Relaxed structures: Fm-3m KCl(100) on R-3m Tl2O(0001)

5 cells of KCl(100) on 9 of Tl2O(0001), with [001] along [10-10]; the film is strained by +1.3% and −2.5% in the plane and +0.4% along its normal. The learned potential PET-MAD placed the film on the substrate, for up to three pairs of terminations. DFT then relaxed up to 6 Å on each side of the interface, with the rest of the substrate held and the rest of the film rigid, and the same atoms of each slab alone.

The interface (30 Cl, 30 K, 36 O and 72 Tl atoms), relaxed in r2SCAN+rVV10:
168
Lattice="0 6.0838 0 -15.8062 -3.0419 0 0 0 56" pbc="T T F"
Tl -14.05 -2.031 7.408
Tl -12.294 1.011 7.408
Tl -8.782 1.011 7.408
Tl -5.269 1.011 7.408
Tl -1.757 1.011 7.408
Tl -10.538 4.053 7.408
Tl -7.025 4.053 7.408
Tl -3.513 4.053 7.408
Tl 0 4.053 7.408
O -14.056 -0.004 8.916
O -10.543 -0.004 8.916
O -7.031 -0.004 8.916
O -3.518 -0.004 8.916
O -12.3 3.038 8.916
O -8.787 3.038 8.916
O -5.275 3.038 8.916
O -1.762 3.038 8.916
O -0.006 6.079 8.916
Tl -12.294 -1.015 10.431
Tl -8.781 -1.015 10.431
Tl -14.05 2.027 10.431
Tl -10.538 2.027 10.431
Tl -7.025 2.027 10.431
Tl -3.513 2.027 10.431
Tl 0 2.027 10.431
Tl -5.269 5.069 10.431
Tl -1.756 5.069 10.431
Tl -14.05 0 13.772
Tl -10.538 0 13.772
Tl -7.025 0 13.772
Tl -3.513 0 13.772
Tl 0 0 13.772
Tl -12.294 3.042 13.772
Tl -8.781 3.042 13.772
Tl -5.269 3.042 13.772
Tl -1.756 3.042 13.772
O -12.294 -1.014 15.287
O -8.781 -1.014 15.287
O -5.269 -1.014 15.287
O -14.05 2.028 15.287
O -10.538 2.028 15.287
O -7.025 2.028 15.287
O -3.513 2.028 15.287
O 0 2.028 15.287
O -1.756 5.07 15.287
Tl -14.05 -2.028 16.797
Tl -10.538 -2.028 16.797
Tl -12.294 1.014 16.797
Tl -8.781 1.014 16.797
Tl -5.269 1.014 16.797
Tl -1.756 1.014 16.797
Tl -7.025 4.056 16.797
Tl -3.513 4.056 16.797
Tl 0 4.056 16.797
Tl -14.05 0 20.145
Tl -10.538 0 20.145
Tl -7.025 0 20.145
Tl -3.513 0 20.145
Tl 0 0 20.145
Tl -12.294 3.042 20.145
Tl -8.781 3.042 20.145
Tl -5.269 3.042 20.145
Tl -1.756 3.042 20.145
O -12.294 -1.014 21.654
O -8.781 -1.014 21.654
O -5.269 -1.014 21.654
O -14.05 2.028 21.654
O -10.538 2.028 21.654
O -7.025 2.028 21.654
O -3.513 2.028 21.654
O 0 2.028 21.654
O -1.756 5.07 21.654
Tl -14.05 -2.028 23.169
Tl -10.538 -2.028 23.169
Tl -12.294 1.014 23.169
Tl -8.781 1.014 23.169
Tl -5.269 1.014 23.169
Tl -1.756 1.014 23.169
Tl -7.025 4.056 23.169
Tl -3.513 4.056 23.169
Tl 0 4.056 23.169
Tl -15.803 -1.016 26.523
Tl -12.295 -1.016 26.522
Tl -8.778 -1.02 26.509
Tl -5.271 -1.012 26.533
Tl -14.048 2.031 26.54
Tl -10.539 2.022 26.499
Tl -7.023 2.03 26.536
Tl -3.515 2.021 26.506
Tl -1.754 5.064 26.498
O -12.273 1.019 28.034
O -8.794 1.003 28.005
O -1.76 0.987 27.99
O -10.537 4.028 27.991
O -3.504 4.041 28
O -0.023 4.065 28.033
O -14.049 -2.004 28.059
O -5.248 1.034 28.051
O -7.046 4.077 28.055
Tl -14.05 -0.007 29.543
Tl -10.526 0.002 29.515
Tl -7.025 -0.005 29.545
Tl -3.493 -0.001 29.528
Tl -0.01 -0.002 29.545
Tl -12.281 3.04 29.546
Tl -8.799 3.04 29.533
Tl -5.265 3.037 29.545
Tl -1.768 3.043 29.513
Cl -13.991 -1.557 32.95
Cl -4.508 1.49 32.95
Cl -7.665 4.53 32.949
K -10.828 -1.555 32.962
K -13.988 1.494 32.978
Cl -10.83 1.493 32.953
K -7.669 1.492 32.979
K -1.345 1.49 32.965
K -4.503 4.535 32.973
Cl -1.342 4.537 32.953
K -13.993 -1.557 36.074
Cl -10.832 -1.556 36.06
Cl -13.994 1.485 36.067
K -10.833 1.486 36.077
Cl -7.671 1.485 36.068
K -4.508 1.486 36.075
Cl -1.348 1.487 36.06
K -7.673 4.527 36.074
Cl -4.51 4.528 36.064
K -1.348 4.529 36.075
Cl -13.996 -1.56 39.192
K -10.835 -1.56 39.192
K -13.996 1.482 39.192
Cl -10.835 1.482 39.192
K -7.674 1.482 39.192
Cl -4.512 1.482 39.192
K -1.351 1.482 39.192
Cl -7.674 4.524 39.192
K -4.512 4.524 39.192
Cl -1.351 4.524 39.192
K -13.996 -1.56 42.325
Cl -10.835 -1.56 42.325
Cl -13.996 1.482 42.325
K -10.835 1.482 42.325
Cl -7.674 1.482 42.325
K -4.512 1.482 42.325
Cl -1.351 1.482 42.325
K -7.674 4.524 42.325
Cl -4.512 4.524 42.325
K -1.351 4.524 42.325
Cl -14.001 -1.559 45.458
K -10.822 -1.551 45.459
K -13.983 1.491 45.459
Cl -10.839 1.483 45.458
K -7.661 1.491 45.459
Cl -4.517 1.483 45.458
K -1.338 1.491 45.459
Cl -7.678 4.525 45.458
K -4.5 4.532 45.459
Cl -1.356 4.525 45.458
K -13.993 -1.559 48.569
Cl -10.833 -1.561 48.585
Cl -13.994 1.481 48.585
K -10.832 1.483 48.569
Cl -7.672 1.481 48.585
K -4.51 1.483 48.569
Cl -1.349 1.481 48.585
K -7.671 4.525 48.569
Cl -4.51 4.523 48.585
K -1.348 4.525 48.569

The strained slab of Fm-3m KCl(100) alone (30 Cl and 30 K atoms), relaxed in r2SCAN+rVV10:
60
Lattice="0 6.0838 0 -15.8062 -3.0419 0 0 0 28.8" pbc="T T F"
Cl -13.994 -1.557 6.582
K -10.831 -1.563 6.607
K -13.994 1.484 6.605
Cl -10.836 1.479 6.579
K -7.675 1.475 6.619
Cl -4.509 1.475 6.578
K -1.346 1.482 6.606
Cl -7.671 4.516 6.585
K -4.508 4.517 6.602
Cl -1.35 4.524 6.58
K -13.991 -1.55 9.7
Cl -10.831 -1.561 9.704
Cl -13.994 1.487 9.703
K -10.829 1.479 9.696
Cl -7.671 1.479 9.697
K -4.506 1.478 9.693
Cl -1.349 1.481 9.705
K -7.666 4.523 9.702
Cl -4.511 4.52 9.702
K -1.35 4.524 9.699
Cl -13.998 -1.563 12.828
K -10.837 -1.563 12.828
K -13.998 1.478 12.828
Cl -10.837 1.478 12.828
K -7.676 1.478 12.828
Cl -4.514 1.478 12.828
K -1.353 1.478 12.828
Cl -7.676 4.52 12.828
K -4.514 4.52 12.828
Cl -1.353 4.52 12.828
K -13.998 -1.563 15.961
Cl -10.837 -1.563 15.961
Cl -13.998 1.478 15.961
K -10.837 1.478 15.961
Cl -7.676 1.478 15.961
K -4.514 1.478 15.961
Cl -1.353 1.478 15.961
K -7.676 4.52 15.961
Cl -4.514 4.52 15.961
K -1.353 4.52 15.961
Cl -14.003 -1.563 19.094
K -10.824 -1.555 19.095
K -13.986 1.487 19.095
Cl -10.842 1.479 19.094
K -7.663 1.487 19.095
Cl -4.519 1.479 19.094
K -1.341 1.487 19.095
Cl -7.68 4.521 19.094
K -4.502 4.529 19.095
Cl -1.358 4.521 19.094
K -13.996 -1.563 22.205
Cl -10.835 -1.564 22.222
Cl -13.996 1.478 22.222
K -10.834 1.479 22.205
Cl -7.674 1.478 22.222
K -4.512 1.479 22.205
Cl -1.351 1.477 22.222
K -7.673 4.521 22.205
Cl -4.513 4.519 22.222
K -1.351 4.521 22.205

The interface (30 Cl, 30 K, 36 O and 72 Tl atoms), relaxed in r2SCAN+rVV10:
168
Lattice="0 6.0838 0 -15.8062 -3.0419 0 0 0 56" pbc="T T F"
Tl -14.049 -2.026 7.329
Tl -10.537 -2.026 7.329
Tl -12.293 1.016 7.329
Tl -8.78 1.016 7.329
Tl -5.268 1.016 7.329
Tl -1.755 1.016 7.329
Tl -7.024 4.058 7.329
Tl -3.511 4.058 7.329
Tl 0.001 4.058 7.329
O -14.055 0.001 8.835
O -10.542 0.001 8.835
O -7.029 0.001 8.835
O -3.517 0.001 8.835
O -0.005 0.001 8.835
O -12.298 3.043 8.835
O -8.786 3.043 8.835
O -5.273 3.043 8.835
O -1.761 3.043 8.835
Tl -12.293 -1.01 10.352
Tl -8.78 -1.01 10.352
Tl -5.268 -1.01 10.352
Tl -14.049 2.032 10.352
Tl -10.536 2.033 10.352
Tl -7.024 2.033 10.352
Tl -3.511 2.033 10.352
Tl 0.001 2.032 10.352
Tl -1.755 5.074 10.352
Tl -14.05 -2.028 13.785
Tl -10.538 -2.028 13.785
Tl -12.294 1.014 13.785
Tl -8.781 1.014 13.785
Tl -5.269 1.014 13.785
Tl -1.756 1.014 13.785
Tl -7.025 4.056 13.785
Tl -3.513 4.056 13.785
Tl 0 4.056 13.785
O -14.05 0 15.294
O -10.538 0 15.294
O -7.025 0 15.294
O -3.513 0 15.294
O 0 0 15.294
O -12.294 3.042 15.294
O -8.781 3.042 15.294
O -5.269 3.042 15.294
O -1.756 3.042 15.294
Tl -12.294 -1.014 16.809
Tl -8.781 -1.014 16.809
Tl -5.269 -1.014 16.809
Tl -14.05 2.028 16.809
Tl -10.538 2.028 16.809
Tl -7.025 2.028 16.809
Tl -3.513 2.028 16.809
Tl 0 2.028 16.809
Tl -1.756 5.07 16.809
Tl -14.05 0 20.146
Tl -10.538 0 20.146
Tl -7.025 0 20.146
Tl -3.513 0 20.146
Tl 0 0 20.146
Tl -12.294 3.042 20.146
Tl -8.781 3.042 20.146
Tl -5.269 3.042 20.146
Tl -1.756 3.042 20.146
O -12.294 -1.014 21.661
O -8.781 -1.014 21.661
O -5.269 -1.014 21.661
O -14.05 2.028 21.661
O -10.538 2.028 21.661
O -7.025 2.028 21.661
O -3.513 2.028 21.661
O 0 2.028 21.661
O -1.756 5.07 21.661
Tl -14.05 -2.028 23.17
Tl -10.538 -2.028 23.17
Tl -12.294 1.014 23.17
Tl -8.781 1.014 23.17
Tl -5.269 1.014 23.17
Tl -1.756 1.014 23.17
Tl -7.025 4.056 23.17
Tl -3.513 4.056 23.17
Tl 0 4.056 23.17
Tl -14.049 -0.013 26.596
Tl -10.531 -0.018 26.576
Tl -7.024 -0.008 26.605
Tl -3.506 -0.017 26.569
Tl -15.802 3.036 26.615
Tl -12.293 3.025 26.568
Tl -8.775 3.033 26.605
Tl -5.267 3.023 26.577
Tl -1.75 3.029 26.596
O -12.289 -1.055 28.059
O -8.8 -1.008 28.123
O -14.026 2.021 28.105
O -10.545 2 28.066
O -7.003 2.035 28.124
O -3.511 1.986 28.059
O 0.001 2.039 28.133
O -5.257 5.043 28.066
O -1.774 5.062 28.104
Tl -14.034 -2.043 29.619
Tl -15.801 0.996 29.617
Tl -12.276 1.002 29.587
Tl -8.78 0.998 29.616
Tl -5.247 0.999 29.603
Tl -1.765 1 29.619
Tl -10.552 4.041 29.602
Tl -7.019 4.039 29.616
Tl -3.52 4.044 29.587
K -12.675 -0.567 33.04
Cl -9.511 -0.567 33.028
Cl -3.19 -0.563 33.032
Cl -12.678 2.481 33.035
Cl -6.355 2.471 33.031
K -3.19 2.473 33.047
Cl -0.03 2.47 33.029
K -6.351 -0.568 33.057
K -9.516 2.478 33.054
K -0.031 5.521 33.058
Cl -12.677 -0.578 36.139
Cl -6.356 -0.576 36.146
Cl -9.516 2.465 36.144
Cl -3.195 2.467 36.141
Cl -0.034 5.503 36.147
K -9.517 -0.577 36.153
K -3.195 -0.575 36.156
K -12.677 2.464 36.157
K -6.356 2.466 36.156
K -0.031 2.462 36.155
K -12.683 -0.584 39.272
Cl -9.522 -0.584 39.272
K -6.361 -0.584 39.272
Cl -3.199 -0.584 39.272
Cl -12.683 2.458 39.272
K -9.522 2.457 39.272
Cl -6.361 2.457 39.272
K -3.199 2.457 39.272
Cl -0.038 2.458 39.272
K -0.038 5.499 39.272
Cl -12.683 -0.584 42.405
K -9.522 -0.584 42.405
Cl -6.361 -0.584 42.405
K -3.199 -0.584 42.405
K -12.683 2.458 42.405
Cl -9.522 2.457 42.405
K -6.361 2.457 42.405
Cl -3.199 2.457 42.405
K -0.038 2.458 42.405
Cl -0.038 5.499 42.405
K -12.67 -0.576 45.539
Cl -9.526 -0.584 45.538
K -6.348 -0.576 45.539
Cl -3.204 -0.584 45.538
Cl -12.688 2.458 45.538
K -9.509 2.466 45.539
Cl -6.365 2.458 45.538
K -3.187 2.466 45.539
Cl -0.043 2.458 45.538
K -0.025 5.508 45.539
K -9.519 -0.584 48.649
K -3.197 -0.584 48.649
K -12.681 2.458 48.649
K -6.358 2.458 48.649
K -0.036 2.458 48.649
Cl -12.681 -0.585 48.665
Cl -6.359 -0.585 48.665
Cl -9.52 2.456 48.665
Cl -3.197 2.457 48.665
Cl -0.036 5.498 48.665
